Relaxed structures: Fdd2 PtF4(010) on Cmc21 Si2N2O(110)

2 cells of PtF4(010) on 2 of Si2N2O(110), with [101] along [1-10]; the film is strained by +2.6% and −3.5% in the plane and +1.1% along its normal. The learned potential PET-MAD placed the film on the substrate, for up to three pairs of terminations. DFT then relaxed up to 6 Å on each side of the interface, with the rest of the substrate held and the rest of the film rigid, and the same atoms of each slab alone.

The interface (64 F, 32 N, 16 O, 16 Pt and 32 Si atoms), relaxed in r2SCAN+rVV10:
160
Lattice="0 5.2174 0 -9.6977 0 0 0 0 50.4" pbc="T T F"
N -8.97 2.259 6.58
N -4.121 2.259 6.58
Si -7.467 2.621 6.996
Si -2.618 2.621 6.996
O -6.883 4.103 7.106
O -2.034 4.103 7.106
N -6.517 1.462 7.738
N -1.668 1.462 7.738
Si -9.67 1.683 7.98
Si -4.821 1.683 7.98
Si -7.272 0.007 8.259
Si -2.423 0.007 8.259
N -8.953 0.19 8.547
N -4.104 0.19 8.547
O -9.477 2.77 9.214
O -4.628 2.77 9.214
Si -4.852 4.314 9.665
Si -0.003 4.314 9.665
N -6.53 4.71 9.723
N -1.681 4.71 9.723
N -8.95 4.506 11.204
N -4.102 4.506 11.204
Si -7.278 4.879 11.267
Si -2.429 4.879 11.267
O -7.019 1.174 11.798
O -2.17 1.174 11.798
N -6.524 3.775 12.358
N -1.675 3.775 12.358
Si -4.85 4.005 12.674
Si -0.001 4.005 12.674
Si -7.274 2.328 12.912
Si -2.425 2.328 12.912
N -8.948 2.558 13.228
N -4.1 2.558 13.228
O -9.443 5.16 13.788
O -4.594 5.16 13.788
Si -4.85 1.455 14.324
Si -0.001 1.455 14.324
N -6.524 1.84 14.389
N -1.675 1.84 14.389
N -8.948 1.605 15.866
N -4.1 1.605 15.866
Si -7.274 1.991 15.931
Si -2.425 1.991 15.931
O -7.019 3.503 16.466
O -2.17 3.503 16.466
N -6.524 0.887 17.026
N -1.675 0.887 17.026
Si -4.85 1.118 17.343
Si -0.001 1.118 17.343
Si -7.274 4.658 17.58
Si -2.425 4.658 17.58
N -8.948 4.888 17.896
N -4.1 4.888 17.896
O -9.443 2.272 18.457
O -4.594 2.272 18.457
Si -4.844 3.78 18.99
Si -0.005 3.785 18.991
N -6.514 4.189 19.053
N -1.675 4.186 19.07
N -4.081 3.87 20.528
N -8.949 3.952 20.527
Si -7.269 4.297 20.593
Si -2.415 4.26 20.631
O -6.997 0.553 21.216
O -2.182 0.515 21.277
N -6.51 3.137 21.604
N -1.633 3.109 21.669
Si -4.859 3.371 21.976
Si -9.691 3.487 22.016
Si -7.295 1.767 22.25
Si -2.391 1.71 22.372
N -8.955 2.039 22.55
N -4.079 1.971 22.635
O -4.72 4.579 23.03
O -9.381 4.676 23.089
Si -4.942 0.835 23.569
Si -9.662 0.94 23.65
N -6.552 1.308 23.743
N -1.608 1.315 23.897
F -2.291 4.017 23.897
F -7.231 3.896 24.41
F -8.905 1.422 25.048
F -4.228 0.671 25.056
Pt -2.281 0.023 25.32
Pt -7.028 2.301 25.392
F -5.254 2.876 25.601
F -0.508 4.697 25.63
F -6.997 0.516 26.321
F -2.735 3.61 26.549
F -2.487 1.013 27.059
F -0.207 2.42 27.114
F -7.387 3.273 27.202
F -4.923 4.617 27.404
Pt -1.842 2.646 28.008
Pt -6.641 4.961 28.067
F -8.522 0.174 28.767
F -6.047 1.378 28.796
F -3.678 2.726 28.839
F -1.286 4.229 28.86
F -1.211 1.542 29.525
F -3.672 0.157 29.598
F -8.539 2.761 29.578
F -6.15 4.038 29.711
Pt -9.099 1.164 30.388
Pt -4.25 3.772 30.388
F -7.454 0.75 31.211
F -2.605 3.359 31.211
F -4.947 2.081 31.258
F -0.099 4.69 31.258
F -2.614 0.748 32.017
F -0.102 2.083 31.985
F -7.463 3.357 32.017
F -4.951 4.692 31.985
Pt -4.252 1.163 32.854
Pt -9.1 3.772 32.854
F -6.11 1.475 33.631
F -1.261 4.083 33.631
F -8.633 0.162 33.707
F -3.784 2.77 33.707
F -1.364 1.466 34.383
F -6.213 4.075 34.383
F -3.685 0.162 34.457
F -8.534 2.771 34.457
Pt -6.675 2.468 35.238
Pt -1.826 5.077 35.238
F -7.372 0.777 36.107
F -5.03 2.054 36.06
F -2.523 3.385 36.107
F -0.181 4.663 36.06
F -2.527 0.778 36.834
F -7.376 3.387 36.834
F -0.19 2.053 36.867
F -5.039 4.662 36.867
Pt -1.827 2.468 37.703
Pt -6.676 5.077 37.703
F -6.116 1.444 38.492
F -1.267 4.053 38.492
F -8.501 0.197 38.558
F -3.652 2.805 38.558
F -1.2 1.404 39.237
F -6.048 4.013 39.237
F -3.51 0.087 39.672
F -8.359 2.695 39.672
Pt -9.179 1.08 40.204
Pt -4.33 3.689 40.204
F -5.182 1.964 40.731
F -0.333 4.572 40.731
F -7.673 0.558 41.329
F -2.824 3.167 41.329
F -0.383 1.815 41.758
F -5.232 4.423 41.758
Pt -5.922 1.072 42.378
Pt -1.073 3.681 42.378
F -1.735 0.076 43.097
F -6.583 2.684 43.097
F -4.197 1.274 43.166
F -9.046 3.882 43.166
F -6.702 0.159 43.796
F -1.853 2.768 43.796

The strained slab of Fdd2 PtF4(010) alone (64 F and 16 Pt atoms), relaxed in r2SCAN+rVV10:
80
Lattice="0 5.2174 0 -9.6977 0 0 0 0 33.6" pbc="T T F"
F -1.224 4.067 7.023
F -7.093 1.933 7.301
F -2.911 0.712 7.397
F -0.203 1.335 7.636
F -8.688 3.795 7.726
Pt -1.516 0.004 8.464
Pt -8.36 2.208 8.64
F -7.506 0.449 9.253
F -2.524 3.764 9.338
F -0.142 4.657 9.691
F -7.019 3.079 9.793
F -2.302 1.082 9.985
F -5.079 4.65 9.987
F -9.64 2.239 10.239
Pt -6.735 4.872 10.836
Pt -1.732 2.716 10.92
F -6.239 1.27 11.643
F -3.6 2.813 11.647
F -8.543 0.038 11.722
F -1.313 4.264 11.912
F -3.714 0.153 12.442
F -6.064 3.94 12.445
F -1.202 1.569 12.461
F -8.479 2.746 12.463
Pt -9.067 1.15 13.262
Pt -4.218 3.759 13.262
F -7.422 0.736 14.084
F -4.915 2.067 14.131
F -2.574 3.345 14.084
F -0.067 4.676 14.131
F -2.582 0.735 14.89
F -0.071 2.069 14.858
F -7.431 3.343 14.89
F -4.92 4.678 14.858
Pt -4.22 1.15 15.727
Pt -9.069 3.758 15.727
F -6.078 1.461 16.504
F -1.229 4.07 16.504
F -8.601 0.148 16.58
F -3.752 2.757 16.58
F -3.654 0.149 17.33
F -1.332 1.453 17.256
F -8.502 2.757 17.33
F -6.181 4.061 17.256
Pt -6.643 2.454 18.111
Pt -1.794 5.063 18.111
F -4.998 2.041 18.934
F -0.149 4.649 18.934
F -7.34 0.763 18.98
F -2.491 3.372 18.98
F -2.495 0.765 19.707
F -0.158 2.039 19.74
F -7.344 3.373 19.707
F -5.007 4.648 19.74
Pt -1.795 2.454 20.576
Pt -6.644 5.063 20.576
F -8.469 0.183 21.432
F -6.084 1.43 21.365
F -3.62 2.792 21.432
F -1.236 4.039 21.365
F -1.168 1.39 22.11
F -6.017 3.999 22.11
F -3.478 0.073 22.545
F -8.327 2.682 22.545
Pt -9.147 1.067 23.077
Pt -4.298 3.675 23.077
F -5.15 1.95 23.604
F -0.301 4.559 23.604
F -7.641 0.545 24.202
F -2.792 3.154 24.202
F -0.351 1.801 24.631
F -5.2 4.41 24.631
Pt -5.89 1.058 25.251
Pt -1.041 3.667 25.251
F -1.703 0.062 25.97
F -4.165 1.26 26.04
F -6.552 2.671 25.97
F -9.014 3.869 26.04
F -6.67 0.146 26.669
F -1.821 2.754 26.669
